Relaxed surfaces of C41Si39 (P-42m)

Miller indices refer to the conventional cell with roughly a = 4.3 Å, c = 43.4 Å. A slab's termination, or an adsorbate's site, needn't be the most stable one. Unless it was free, the lattice is the bulk crystal's, which may come from another functional.

A (001) slab (C41Si39), relaxed in r2SCAN with the first 62 atoms held:
80
Lattice="4.3396 0 0 0 4.3396 0 0 0 56.0098" pbc="T T F"
Si 0 0 12.016
Si 2.17 2.17 12.045
C 1.081 1.081 13.122
C 3.259 3.259 13.122
Si 2.17 0 14.214
Si 0 2.17 14.214
C 3.253 1.086 15.306
C 1.086 3.253 15.306
Si 0 0 16.397
Si 2.17 2.17 16.399
C 1.085 1.085 17.489
C 3.255 3.255 17.489
Si 2.17 0 18.581
Si 0 2.17 18.581
C 3.255 1.085 19.673
C 1.085 3.255 19.673
Si 0 0 20.765
Si 2.17 2.17 20.765
C 1.085 1.085 21.857
C 3.255 3.255 21.857
Si 2.17 0 22.949
Si 0 2.17 22.949
C 3.255 1.085 24.04
C 1.085 3.255 24.04
Si 0 0 25.132
Si 2.17 2.17 25.132
C 1.085 1.085 26.224
C 3.255 3.255 26.224
Si 2.17 0 27.316
Si 0 2.17 27.316
C 3.255 1.085 28.408
C 1.085 3.255 28.408
Si 0 0 29.5
Si 2.17 2.17 29.5
C 1.085 1.085 30.591
C 3.255 3.255 30.591
Si 2.17 0 31.683
Si 0 2.17 31.683
C 3.255 1.085 32.775
C 1.085 3.255 32.775
Si 0 0 33.867
Si 2.17 2.17 33.867
C 1.085 1.085 34.959
C 3.255 3.255 34.959
Si 2.17 0 36.051
Si 0 2.17 36.051
C 3.255 1.085 37.142
C 1.085 3.255 37.142
Si 0 0 38.234
Si 2.17 2.17 38.234
C 1.085 1.085 39.326
C 3.255 3.255 39.326
Si 2.17 0 40.418
Si 0 2.17 40.418
C 3.255 1.085 41.51
C 1.085 3.255 41.51
Si 0 0 42.602
Si 2.17 2.17 42.601
C 1.086 1.086 43.693
C 3.253 3.253 43.693
Si 2.17 0 44.785
Si 0 2.17 44.785
C 2.248 3.801 6.667
C 3.107 0.439 7.003
Si 2.312 2.154 7.543
C 4.117 0.124 8.041
C 0.913 1.023 8.657
C 3.405 3.302 8.811
Si 2.139 4.339 9.808
Si 0.019 2.164 9.888
C 3.223 1.09 10.925
C 1.111 3.247 10.946
C 3.255 1.085 45.881
C 1.085 3.255 45.868
Si 2.163 2.177 46.966
Si 0.008 4.332 46.966
C 1.085 1.085 48.049
C 3.255 3.255 48.049
Si 2.295 0.126 49.149
Si 4.218 2.049 49.152
